Relaxed point defects in K2NiP2 (Cmcm)

Each is one defect in a periodic cell, named by the atoms that it adds and removes. Nearby atoms may have rearranged, and its site needn't be the most stable one. Unless it was free, the lattice is the bulk crystal's, which may come from another functional.

K in place of one P atom (K25Ni12P23, charge -1, atomic moments summing to 0.8 μB), loosely relaxed in r2SCAN:
60
Lattice="0 0 11.1013 -9.6108 -6.8614 0 9.6108 -6.8614 0" pbc="T T T"
P -0.909 -12.203 1.381
K -2.982 -9.834 1.374
K 3.34 -9.576 1.374
K -6.104 -8.793 1.37
K -0.019 -7.955 1.371
K 6.448 -7.822 1.374
K -7.491 -6.015 1.387
P -4.423 -5.543 1.377
P -2.252 -5.464 1.379
P 2.065 -5.409 1.375
P 4.238 -5.343 1.374
K -0.101 -2.838 1.381
Ni -3.287 -6.878 2.766
Ni 9.262 -6.872 2.837
Ni 3.197 -6.765 2.757
P -2.094 -8.176 4.144
P 2.1 -8.188 4.102
P 4.277 -8.163 4.134
K 6.448 -5.665 4.146
K -3.238 -3.89 4.14
P 1.127 -1.252 4.057
K -0.03 -10.782 4.194
P -4.252 -8.324 4.165
K -0.051 -5.58 4.153
K 3.132 -3.908 4.226
P -1.099 -1.502 4.271
K -6.294 -5.765 4.432
Ni -3.218 -6.88 5.543
Ni -9.589 -6.847 5.539
Ni 3.168 -6.837 5.531
P -1.086 -12.346 6.935
P 1.085 -12.313 6.933
K -3.192 -9.808 6.929
K 3.214 -9.716 6.922
K -6.507 -8.148 6.929
K 0.007 -8.023 6.932
K 6.466 -8.013 6.919
P -4.282 -5.491 6.927
P -2.12 -5.514 6.919
P 2.093 -5.472 6.931
P 4.266 -5.488 6.923
K 0.015 -2.916 6.925
Ni -3.209 -6.875 8.313
Ni -9.588 -6.846 8.328
Ni 3.175 -6.837 8.321
K -6.293 -5.769 9.427
K 3.143 -3.912 9.629
P -1.104 -1.507 9.588
K -0.027 -10.77 9.663
P -4.255 -8.313 9.693
P -2.092 -8.177 9.711
P 2.1 -8.181 9.75
P 4.279 -8.169 9.716
K 6.446 -5.655 9.711
K -0.047 -5.571 9.694
K -3.237 -3.9 9.709
P 1.114 -1.271 9.798
Ni 9.264 -6.859 11.013
Ni -3.276 -6.88 11.094
Ni 3.199 -6.768 11.096

Ni in place of one K atom (K23Ni13P24, charge +1), relaxed in r2SCAN:
60
Lattice="0 0 11.1013 -9.6108 -6.8614 0 9.6108 -6.8614 0" pbc="T T T"
Ni -2.984 -6.693 0.144
K 6.456 -8.144 1.235
P -1.077 -12.455 1.291
P 1.084 -12.434 1.307
K -6.86 -8.532 1.289
K -3.146 -9.756 1.45
K 3.16 -9.769 1.379
K 0.036 -7.796 1.409
P 4.392 -5.529 1.377
P 2.237 -5.373 1.386
P -4.323 -5.483 1.457
P -2.157 -5.132 1.575
Ni -1.217 -3.361 2.347
Ni 0.005 -0.189 2.616
Ni -3.093 -6.752 2.817
Ni 3.216 -6.826 2.773
P -0.99 -1.76 3.834
K -6.434 -5.822 4.015
K -0.012 -10.803 4.051
K 6.467 -5.893 4.061
P 1.152 -1.426 4.085
P -4.184 -8.189 4.179
P 4.234 -8.233 4.173
P -2.022 -8.116 4.216
P 2.074 -8.148 4.174
K 0.072 -5.508 4.171
K 3.325 -3.913 4.154
K -3.441 -3.942 4.333
Ni -0.184 -0.208 5.36
Ni -3.181 -6.81 5.616
Ni 3.213 -6.812 5.559
P 1.004 -12.537 6.664
P -1.158 -12.46 6.775
K 0.006 -2.97 6.833
K 3.05 -9.837 6.922
K -6.366 -8.091 6.905
K 6.342 -8.137 6.932
P 4.37 -5.468 6.925
P 2.208 -5.374 6.947
K -3.083 -9.746 6.978
K 0.024 -7.756 7.021
P -4.333 -5.507 7.036
P -2.171 -5.391 7.017
Ni -0.012 -0.065 8.171
Ni 3.228 -6.813 8.311
Ni -3.157 -6.785 8.445
K 0.009 -10.822 9.624
P -1.065 -1.429 9.599
P 1.082 -1.431 9.553
P 4.227 -8.252 9.687
P 2.061 -8.122 9.696
K 6.437 -5.78 9.681
K 3.36 -3.901 9.688
P -1.975 -8.08 9.82
K -6.38 -5.804 9.804
K -3.248 -3.878 9.777
P -4.139 -8.143 9.897
K 0.032 -5.135 9.998
Ni 0.023 -0.066 10.968
Ni 3.217 -6.825 11.09

Ni in place of one K atom (K23Ni13P24, charge -1), relaxed in r2SCAN:
60
Lattice="0 0 11.1013 -9.6108 -6.8614 0 9.6108 -6.8614 0" pbc="T T T"
Ni -0.003 -0.068 -0.001
Ni 2.888 -6.978 0.054
P -4.413 -5.428 1.22
P -2.183 -5.374 1.233
K -2.759 -9.608 1.312
P -1.147 -12.507 1.413
P 1.024 -12.419 1.395
K 2.959 -9.766 1.427
K -6.316 -8.088 1.362
K 6.334 -8.12 1.383
K 0.188 -3.118 1.376
P 3.024 -5.256 1.453
P 1.31 -6.697 1.583
Ni -0.803 -6.862 2.061
Ni -3.27 -6.731 2.628
Ni 0.03 -0.101 2.784
Ni 3.07 -6.939 2.877
P -1.824 -7.869 3.869
K 0.027 -10.677 4.019
P -4.02 -8.285 4.046
K -6.329 -5.738 4.081
K -3.149 -3.931 4.072
P 4.46 -8.116 4.23
K 6.525 -5.717 4.172
P -0.998 -1.464 4.206
P 1.165 -1.4 4.199
P 2.315 -8.393 4.32
K 3.414 -3.873 4.296
K 0.276 -5.43 4.396
Ni -3.027 -6.818 5.423
Ni -9.564 -6.858 5.543
Ni 3.274 -6.849 5.623
K -3.145 -9.735 6.844
P -4.233 -5.503 6.822
P -1.044 -12.308 6.899
P 1.116 -12.316 6.912
K 0.078 -8.057 6.894
K -6.363 -7.969 6.913
K 6.463 -8.013 6.949
P -2.067 -5.467 6.896
K 3.331 -9.833 6.96
P 2.158 -5.492 6.995
P 4.329 -5.45 7.008
K 0.047 -2.935 6.993
Ni -3.191 -6.855 8.234
Ni 0.02 -13.683 8.309
Ni 3.228 -6.859 8.368
P 2.264 -8.442 9.634
P -4.315 -8.23 9.62
P -2.154 -8.24 9.613
K -3.212 -3.888 9.625
K -6.429 -5.653 9.702
K 6.492 -5.646 9.676
K 3.215 -3.917 9.658
P -1.053 -1.391 9.668
P 1.109 -1.357 9.676
K 0.014 -10.746 9.815
P 4.388 -8.062 9.795
K 0.01 -5.949 9.822
Ni -3.225 -6.818 10.986

Ni in place of one K atom (K23Ni13P24, charge -3), relaxed in r2SCAN:
60
Lattice="0 0 11.1013 -9.6108 -6.8614 0 9.6108 -6.8614 0" pbc="T T T"
Ni 3.025 -6.894 0.121
P -2.162 -5.513 1.242
P -4.435 -5.421 1.249
K -2.998 -9.773 1.334
P -1.041 -12.453 1.416
P 1.145 -12.473 1.401
K 2.846 -9.656 1.439
K 6.32 -8.161 1.378
K -6.287 -8.086 1.365
P 4.416 -5.573 1.396
K 0.111 -3.138 1.369
P 1.358 -6.341 1.575
Ni -0.753 -6.985 2.083
Ni -3.288 -6.779 2.639
Ni 3.152 -6.86 2.803
Ni 0.044 -0.111 2.785
P -1.856 -7.934 3.85
K 0.032 -10.654 3.984
K 6.424 -5.728 3.996
P -4.091 -8.287 4.097
K -6.326 -5.777 4.073
K -3.187 -3.957 4.058
K 3.346 -3.978 4.051
P 4.389 -8.184 4.236
P 1.133 -1.463 4.192
P -1.041 -1.446 4.196
P 2.237 -8.218 4.289
K 0.209 -5.441 4.399
Ni -3.024 -6.829 5.424
Ni -9.558 -6.878 5.535
Ni 3.299 -6.799 5.625
K -3.142 -9.77 6.833
P -4.266 -5.517 6.819
P 1.146 -12.351 6.898
P -1.016 -12.304 6.889
K -6.354 -8.111 6.884
K 0.065 -8.001 6.897
K 6.412 -7.923 6.948
P -2.092 -5.472 6.91
K 3.281 -9.795 6.955
P 2.165 -5.448 7.003
P 4.331 -5.388 7.016
K 0.015 -2.945 7.004
Ni -3.233 -6.872 8.234
Ni 0.029 -13.685 8.309
Ni 3.251 -6.825 8.37
P -4.39 -8.251 9.585
P -2.234 -8.276 9.636
P 2.179 -8.289 9.675
K -6.423 -5.663 9.706
K -3.21 -3.921 9.653
P -1.076 -1.36 9.674
P 1.095 -1.39 9.674
P 4.321 -8.165 9.774
K -0.021 -10.719 9.859
K -0.055 -6.015 9.867
K 6.361 -5.668 9.858
K 3.145 -4.029 9.876
Ni -3.326 -6.85 10.986
Ni 0.016 -0.065 11.1

Ni in place of one K atom (K23Ni13P24, charge -2, atomic moments summing to 0.7 μB), relaxed in r2SCAN:
60
Lattice="0 0 11.1013 -9.6108 -6.8614 0 9.6108 -6.8614 0" pbc="T T T"
Ni 0.005 -0.072 -0.001
Ni 2.972 -6.921 0.106
P -4.423 -5.427 1.239
P -2.179 -5.432 1.24
K -2.964 -9.745 1.328
P -1.059 -12.465 1.419
P 1.113 -12.47 1.397
K 2.901 -9.719 1.434
K -6.285 -8.092 1.359
K 6.294 -8.092 1.377
P 4.161 -5.478 1.402
K 0.142 -3.132 1.364
P 1.347 -6.598 1.579
Ni -0.771 -6.922 2.069
Ni -3.275 -6.756 2.637
Ni 3.132 -6.884 2.825
Ni 0.043 -0.12 2.781
P -1.834 -7.908 3.854
K 0.027 -10.666 3.996
K 6.423 -5.726 4.021
P -4.043 -8.286 4.077
K -6.332 -5.789 4.088
K -3.18 -3.944 4.07
K 3.385 -3.935 4.157
P -1.035 -1.452 4.195
P 1.134 -1.469 4.186
P 2.257 -8.261 4.308
P 4.404 -8.182 4.258
K 0.23 -5.419 4.402
Ni -3.016 -6.825 5.424
Ni -9.555 -6.883 5.531
Ni 3.289 -6.809 5.63
K -3.13 -9.764 6.844
P -4.259 -5.534 6.824
P -1.022 -12.315 6.88
P 1.138 -12.349 6.896
K -6.366 -8.082 6.904
K 0.064 -8.003 6.895
P -2.091 -5.464 6.908
K 3.289 -9.819 6.96
K 6.427 -7.933 6.953
P 2.163 -5.453 7
P 4.329 -5.397 7.017
K 0.01 -2.939 7
Ni -3.207 -6.872 8.24
Ni 0.023 -13.689 8.305
Ni 3.24 -6.832 8.366
P -2.199 -8.271 9.639
P -4.355 -8.238 9.605
K -3.213 -3.909 9.638
P 2.189 -8.322 9.654
K -6.428 -5.671 9.696
P -1.087 -1.359 9.669
P 1.083 -1.39 9.676
K -0.017 -10.745 9.831
P 4.325 -8.164 9.757
K -0.041 -5.987 9.85
K 3.168 -3.979 9.785
K 6.344 -5.66 9.852
Ni -3.276 -6.839 10.993

Ni in place of one P atom (K24Ni13P23, charge -1, atomic moments summing to 3 μB), relaxed in r2SCAN:
60
Lattice="0 0 11.1013 -9.6108 -6.8614 0 9.6108 -6.8614 0" pbc="T T T"
Ni 9.463 -6.936 0.042
P -1.078 -12.288 1.383
Ni 1.081 -12.199 1.38
K -3.169 -9.799 1.38
K 3.312 -9.738 1.378
K 0.051 -8.109 1.378
K -6.46 -7.951 1.38
K 6.431 -7.966 1.377
P -4.214 -5.472 1.382
P -2.043 -5.544 1.382
P 2.108 -5.488 1.381
P 4.271 -5.455 1.379
K -0.006 -2.946 1.377
Ni 9.468 -6.937 2.718
Ni -3.179 -6.874 2.772
Ni 3.209 -6.837 2.776
K 0.036 -10.811 4.137
K -6.404 -5.749 4.142
K 6.451 -5.697 4.105
K 0.003 -5.639 4.146
K 3.218 -3.911 4.141
P 1.087 -1.397 4.146
P -4.255 -8.251 4.156
P -2.09 -8.232 4.17
P 2.133 -8.196 4.18
P 4.298 -8.205 4.167
K -3.236 -3.948 4.15
P -1.116 -1.487 4.205
Ni -3.198 -6.867 5.547
Ni -0.026 -0.021 5.52
Ni 3.233 -6.824 5.552
P -1.1 -12.385 6.931
P 1.069 -12.384 6.929
K -3.161 -9.786 6.931
K 3.195 -9.786 6.929
K -6.425 -8.076 6.929
K 0.026 -7.98 6.93
K 6.41 -8.045 6.928
P -4.293 -5.499 6.931
P -2.127 -5.488 6.93
P 2.145 -5.451 6.933
P 4.311 -5.437 6.93
K -0.003 -2.941 6.929
Ni -3.197 -6.865 8.318
Ni 3.234 -6.823 8.31
Ni -0.024 -0.022 8.34
K 0.041 -10.81 9.725
P -4.258 -8.248 9.709
P -2.092 -8.234 9.691
P 2.132 -8.194 9.682
P 4.297 -8.207 9.692
K -6.405 -5.75 9.718
K 0.002 -5.639 9.716
K -3.237 -3.949 9.708
K 3.217 -3.91 9.719
P -1.12 -1.487 9.655
P 1.084 -1.398 9.713
K 6.453 -5.692 9.756
Ni -3.178 -6.873 11.093
Ni 3.21 -6.837 11.085

Ni in place of one P atom (K24Ni13P23, charge -3, atomic moments summing to 1.5 μB), relaxed in r2SCAN:
60
Lattice="0 0 11.1013 -9.6108 -6.8614 0 9.6108 -6.8614 0" pbc="T T T"
P -1.093 -12.382 1.384
Ni 1.042 -12.18 1.379
K -3.151 -9.812 1.388
K 3.299 -9.75 1.379
K 0.059 -8.101 1.397
K 6.439 -7.989 1.392
K -6.511 -7.92 1.401
P -4.211 -5.454 1.382
P -2.032 -5.53 1.375
P 2.106 -5.48 1.378
P 4.275 -5.444 1.374
K -0.014 -2.903 1.386
Ni 9.464 -6.955 2.79
Ni -3.175 -6.866 2.765
Ni 3.213 -6.836 2.77
K 0.02 -10.83 4.128
P -4.267 -8.246 4.141
K 6.472 -5.707 4.132
P -2.079 -8.223 4.165
P 2.12 -8.192 4.175
P 4.307 -8.213 4.155
K -6.445 -5.744 4.162
K 0.009 -5.62 4.183
K -3.241 -3.94 4.165
K 3.227 -3.905 4.155
P -1.13 -1.477 4.242
P 1.085 -1.423 4.17
Ni -3.207 -6.863 5.544
Ni 3.248 -6.822 5.548
Ni -0.012 -0.019 5.556
P 1.095 -12.356 6.935
P -1.091 -12.34 6.94
K -3.16 -9.785 6.924
K 3.214 -9.783 6.921
K -6.448 -8.065 6.906
K 0.029 -8.018 6.911
K 6.444 -8.028 6.908
P -4.31 -5.498 6.936
P -2.112 -5.495 6.93
P 2.137 -5.466 6.934
P 4.342 -5.434 6.927
K 0.009 -2.968 6.925
Ni -3.202 -6.858 8.323
Ni 3.255 -6.813 8.315
Ni -0.011 -0.02 8.314
P -1.128 -1.487 9.622
K 0.034 -10.831 9.732
P -4.261 -8.242 9.723
P -2.088 -8.23 9.698
P 2.13 -8.19 9.682
P 4.302 -8.216 9.699
K -6.456 -5.774 9.711
K 6.479 -5.711 9.735
K 0.01 -5.611 9.68
K -3.24 -3.948 9.69
K 3.233 -3.904 9.7
P 1.074 -1.432 9.692
Ni -3.177 -6.863 11.096
Ni 9.456 -6.946 11.069
Ni 3.214 -6.832 11.083

Ni in place of one P atom (K24Ni13P23, charge -2, atomic moments summing to 2 μB), relaxed in r2SCAN:
60
Lattice="0 0 11.1013 -9.6108 -6.8614 0 9.6108 -6.8614 0" pbc="T T T"
P -1.085 -12.363 1.382
Ni 1.055 -12.193 1.378
K -3.152 -9.819 1.38
K 3.293 -9.758 1.374
K 0.052 -8.111 1.375
K 6.46 -7.978 1.376
K -6.519 -7.919 1.382
P -4.217 -5.467 1.383
P -2.042 -5.533 1.381
P 2.105 -5.487 1.382
P 4.27 -5.452 1.382
K -0.011 -2.892 1.38
Ni -3.179 -6.867 2.769
Ni 9.469 -6.936 2.783
Ni 3.208 -6.837 2.776
K 0.03 -10.837 4.121
P -4.255 -8.248 4.148
K -6.457 -5.759 4.139
K 6.493 -5.715 4.106
K 0.005 -5.618 4.146
K 3.222 -3.903 4.141
P -2.088 -8.225 4.165
P 2.132 -8.194 4.182
P 4.299 -8.21 4.161
K -3.232 -3.94 4.151
P -1.115 -1.481 4.231
P 1.083 -1.415 4.17
Ni -3.202 -6.868 5.544
Ni 3.245 -6.827 5.551
Ni -0.015 -0.02 5.55
P 1.081 -12.355 6.931
P -1.089 -12.347 6.934
K -3.16 -9.784 6.931
K 3.205 -9.789 6.93
K -6.463 -8.057 6.929
K 0.025 -8.02 6.931
K 6.459 -8.022 6.929
P -4.289 -5.496 6.93
P -2.121 -5.499 6.929
P 2.146 -5.466 6.932
P 4.314 -5.432 6.929
K 0.004 -2.945 6.928
Ni -3.202 -6.865 8.319
Ni 3.25 -6.824 8.311
Ni -0.013 -0.022 8.314
P -1.121 -1.485 9.627
K 0.035 -10.835 9.741
P -4.257 -8.244 9.717
P -2.089 -8.226 9.696
P 2.131 -8.186 9.679
P 4.299 -8.211 9.698
K -6.462 -5.768 9.723
K 0.005 -5.609 9.714
K -3.239 -3.942 9.706
K 3.223 -3.902 9.719
P 1.077 -1.423 9.691
K 6.491 -5.707 9.757
Ni -3.178 -6.866 11.096
Ni 9.46 -6.937 11.074
Ni 3.211 -6.835 11.087

Ni in place of one P atom (K24Ni13P23, charge -4, atomic moments summing to 1 μB), loosely relaxed in r2SCAN:
60
Lattice="0 0 11.1013 -9.6108 -6.8614 0 9.6108 -6.8614 0" pbc="T T T"
Ni -3.167 -6.874 -0.001
P -1.091 -12.388 1.383
Ni 1.038 -12.181 1.38
K -3.144 -9.818 1.37
K 3.303 -9.742 1.365
K 0.068 -8.082 1.35
K 6.425 -7.978 1.363
K -6.5 -7.909 1.371
P -2.018 -5.53 1.385
P 2.102 -5.486 1.377
P -4.202 -5.449 1.386
P 4.279 -5.443 1.378
K -0.004 -2.908 1.381
Ni 9.457 -6.966 2.794
Ni -3.171 -6.871 2.766
Ni 3.209 -6.842 2.772
K 0.022 -10.824 4.13
P -4.265 -8.252 4.142
K 6.465 -5.716 4.118
K 3.227 -3.904 4.141
P -2.074 -8.229 4.167
P 2.112 -8.192 4.181
P 4.306 -8.222 4.157
K -6.438 -5.74 4.162
K 0.011 -5.628 4.171
K -3.243 -3.94 4.162
P -1.136 -1.487 4.242
P 1.09 -1.419 4.173
Ni -3.205 -6.868 5.544
Ni 3.251 -6.825 5.55
Ni -0.02 -0.023 5.555
P 1.086 -12.362 6.938
P -1.1 -12.345 6.943
K -3.161 -9.779 6.946
K 3.208 -9.782 6.938
K -6.447 -8.066 6.938
K 6.432 -8.031 6.932
P -4.314 -5.497 6.93
P -2.114 -5.494 6.926
P 2.137 -5.46 6.93
P 4.34 -5.423 6.926
K 0.009 -2.969 6.932
K 0.028 -8.007 6.958
Ni -3.204 -6.871 8.322
Ni 3.255 -6.823 8.308
Ni -0.018 -0.03 8.318
P -1.151 -1.494 9.623
K 0.034 -10.816 9.735
P -4.28 -8.241 9.727
P -2.053 -8.216 9.697
P 2.109 -8.187 9.67
P 4.331 -8.217 9.686
K -6.449 -5.751 9.7
K 6.466 -5.693 9.749
K 0.018 -5.586 9.695
K -3.244 -3.948 9.693
K 3.233 -3.898 9.708
P 1.084 -1.435 9.692
Ni 9.448 -6.965 11.063
Ni 3.217 -6.847 11.078

P in place of one K atom (K23Ni12P25, charge -2), loosely relaxed in r2SCAN:
60
Lattice="0 0 11.1013 -9.6108 -6.8614 0 9.6108 -6.8614 0" pbc="T T T"
P -1.059 -12.297 1.388
P 1.11 -12.322 1.388
K -3.264 -9.756 1.391
K 3.28 -9.753 1.386
K -6.966 -8.44 1.388
K 6.915 -8.273 1.387
K 0.064 -7.77 1.387
P -4.634 -5.734 1.385
P -2.434 -5.746 1.386
P 4.552 -5.677 1.389
P 2.405 -5.327 1.393
P -1.025 -4.252 1.381
Ni 0.014 -13.656 2.813
Ni -3.392 -6.96 2.838
Ni 3.261 -6.844 2.784
K -3.099 -3.925 4.043
K 0.021 -10.721 4.126
K -6.407 -5.721 4.124
K 6.428 -5.674 4.122
K 0.027 -5.58 4.128
P 4.289 -8.261 4.168
P -2.143 -8.203 4.192
P 2.118 -8.17 4.16
K 3.165 -3.921 4.185
P 1.071 -1.294 4.24
P -4.316 -8.343 4.322
P -1.068 -1.233 4.272
Ni 3.24 -6.84 5.549
Ni 0.054 -13.571 5.587
Ni -3.211 -6.827 5.574
P -1.056 -12.191 6.937
P 1.122 -12.148 6.937
K -3.196 -9.808 6.935
K 3.258 -9.736 6.941
K 0.001 -7.994 6.939
K 6.452 -7.971 6.94
K -6.434 -7.929 6.94
P 2.157 -5.461 6.938
P 4.323 -5.482 6.938
P -4.29 -5.435 6.945
P -2.127 -5.429 6.942
K 0.01 -2.868 6.936
Ni 0.049 -13.571 8.287
Ni -3.208 -6.836 8.305
Ni 3.242 -6.837 8.329
P -4.316 -8.355 9.558
P 1.063 -1.298 9.633
P -1.076 -1.225 9.603
P 4.286 -8.255 9.711
P -2.145 -8.216 9.684
P 2.115 -8.163 9.719
K 0.016 -5.582 9.743
K 3.153 -3.926 9.694
K 0.026 -10.724 9.753
K -6.408 -5.731 9.751
K 6.424 -5.66 9.754
K -3.105 -3.92 9.835
Ni -3.389 -6.964 11.036
Ni 0.014 -13.656 11.062
Ni 3.255 -6.841 11.097

P in place of one K atom (K23Ni12P25, charge -4), loosely relaxed in r2SCAN:
60
Lattice="0 0 11.1013 -9.6108 -6.8614 0 9.6108 -6.8614 0" pbc="T T T"
Ni -3.333 -6.856 0.012
Ni 3.327 -6.849 0.013
P -1.088 -12.416 1.389
P 1.083 -12.417 1.392
K -3.037 -9.698 1.402
K 3.023 -9.693 1.387
K -6.358 -8.014 1.379
K 6.355 -8.024 1.388
P 0.002 -7.678 1.36
P -1.716 -6.255 1.367
P 1.716 -6.253 1.381
P -4.523 -5.459 1.386
P 4.526 -5.467 1.387
K 0 -3.127 1.378
Ni 3.319 -6.853 2.756
Ni -3.317 -6.842 2.753
Ni -0.006 -0.045 2.785
K 0.002 -10.421 3.741
K -3.133 -3.993 4.047
K 3.124 -3.993 4.035
K -0.001 -6.091 4.082
K -6.45 -5.567 4.056
K 6.451 -5.557 4.058
P -2.384 -8.256 4.206
P 2.394 -8.274 4.204
P -4.528 -8.136 4.244
P 4.536 -8.14 4.248
P -1.087 -1.354 4.222
P 1.08 -1.351 4.219
Ni -0.004 -13.619 5.558
Ni -3.322 -6.795 5.577
Ni 3.321 -6.802 5.572
P -1.076 -12.212 6.94
P 1.077 -12.212 6.927
K -3.297 -9.734 6.928
K 3.302 -9.737 6.937
K 0.006 -8.141 6.927
K -6.453 -7.909 6.931
K 6.453 -7.912 6.94
P -2.096 -5.517 6.938
P 2.105 -5.511 6.929
P -4.264 -5.322 6.95
P 4.273 -5.322 6.929
K 0.001 -2.967 6.939
Ni 0.005 -13.612 8.316
Ni -3.303 -6.806 8.301
Ni 3.315 -6.798 8.293
P -4.556 -8.122 9.615
P 4.537 -8.132 9.621
P -2.418 -8.296 9.678
P 2.396 -8.271 9.667
P -1.084 -1.343 9.654
P 1.084 -1.347 9.655
K 0 -6.086 9.757
K 6.454 -5.555 9.819
K -6.458 -5.537 9.818
K -3.119 -3.994 9.84
K 3.135 -3.992 9.83
K -0.008 -10.41 10.141
Ni -0.001 -0.038 11.091

P in place of one K atom (K23Ni12P25, charge -3, atomic moments summing to 0.7 μB), loosely relaxed in r2SCAN:
60
Lattice="0 0 11.1013 -9.6108 -6.8614 0 9.6108 -6.8614 0" pbc="T T T"
Ni -3.356 -6.845 0.016
Ni 3.344 -6.842 0.009
P -1.091 -12.422 1.388
P 1.09 -12.423 1.385
K -2.988 -9.68 1.399
K 2.979 -9.676 1.384
K -6.38 -8.042 1.384
K 6.378 -8.044 1.385
P -0.001 -7.661 1.362
P -1.722 -6.238 1.378
P 1.72 -6.237 1.378
P -4.49 -5.475 1.388
P 4.489 -5.477 1.385
K 0.001 -3.116 1.38
Ni -3.338 -6.839 2.76
Ni 3.344 -6.844 2.754
Ni -0.001 -0.043 2.781
K 0.001 -10.433 3.759
K 0.005 -6.074 4.095
K -6.471 -5.563 4.084
K 6.471 -5.56 4.084
K -3.125 -3.988 4.067
K 3.123 -3.987 4.058
P 2.387 -8.26 4.206
P -2.378 -8.237 4.216
P -4.521 -8.147 4.229
P 4.527 -8.143 4.221
P -1.084 -1.354 4.217
P 1.082 -1.353 4.215
Ni -0.001 -13.624 5.556
Ni -3.355 -6.799 5.58
Ni 3.343 -6.81 5.572
P -1.075 -12.22 6.938
P 1.076 -12.22 6.932
K -3.286 -9.736 6.934
K 3.289 -9.737 6.935
K 0.004 -8.138 6.931
K -6.463 -7.914 6.936
K 6.463 -7.916 6.935
P -2.116 -5.527 6.936
P 2.12 -5.526 6.93
P 4.285 -5.321 6.924
K 0.001 -2.973 6.935
P -4.281 -5.321 6.952
Ni 0.001 -13.622 8.316
Ni -3.33 -6.811 8.301
Ni 3.347 -6.8 8.292
P -4.539 -8.132 9.644
P 4.528 -8.143 9.639
P -2.401 -8.272 9.674
P 2.386 -8.247 9.659
P -1.083 -1.352 9.656
P 1.082 -1.353 9.655
K -0.004 -6.064 9.752
K 6.474 -5.558 9.791
K -6.476 -5.55 9.79
K -3.121 -3.988 9.816
K 3.128 -3.988 9.808
K -0.005 -10.426 10.119
Ni -0.002 -0.042 11.091

P in place of one Ni atom (K24Ni11P25, charge +1), loosely relaxed in r2SCAN:
60
Lattice="0 0 11.1013 -9.6108 -6.8614 0 9.6108 -6.8614 0" pbc="T T T"
Ni 3.208 -6.895 0.001
P 9.342 -7.013 0.608
P 0.891 -12.175 1.328
K -6.476 -7.984 1.339
K 3.184 -9.784 1.357
K -3.352 -9.695 1.398
K 6.307 -8.091 1.43
K -0.054 -8.04 1.353
P 2.121 -5.559 1.404
P -4.344 -5.501 1.367
P -2.177 -5.47 1.368
P 4.285 -5.508 1.388
K 0.047 -3.093 1.413
P -1.289 -12.131 1.633
Ni 3.239 -6.903 2.778
Ni -3.237 -6.841 2.77
Ni -0.031 -13.586 2.863
K 3.2 -3.958 4.146
P 1.086 -1.335 4.11
P 2.151 -8.272 4.155
P 4.315 -8.289 4.158
P -4.319 -8.212 4.168
P -2.157 -8.22 4.156
K 0.007 -5.805 4.154
K -6.35 -5.623 4.189
K -3.176 -3.957 4.162
P -1.064 -1.343 4.172
K -0.018 -10.687 4.271
K 6.327 -5.672 4.261
Ni -9.574 -6.85 5.527
Ni 3.241 -6.902 5.539
Ni -3.221 -6.852 5.555
K 0.02 -3.035 6.794
P 1.163 -12.314 6.861
K -3.186 -9.784 6.934
K -6.362 -8.101 6.908
P -2.124 -5.488 6.943
P 2.132 -5.541 6.9
P 4.292 -5.506 6.933
P -0.997 -12.367 6.963
K 3.239 -9.778 6.95
K 0.004 -8.017 6.968
K 6.399 -8.03 6.952
P -4.289 -5.483 6.952
Ni -9.42 -6.937 8.186
Ni -3.206 -6.864 8.327
Ni 3.206 -6.883 8.32
P 1.056 -1.689 9.514
K -6.389 -5.762 9.639
K -0.067 -10.849 9.683
P -4.291 -8.255 9.696
P 2.128 -8.265 9.706
P 4.295 -8.254 9.707
P -2.127 -8.236 9.716
K 0.043 -5.694 9.68
K 6.274 -5.615 9.734
K 3.205 -3.989 9.707
K -3.133 -3.894 9.706
P -0.978 -0.995 9.712
Ni -3.234 -6.853 11.081
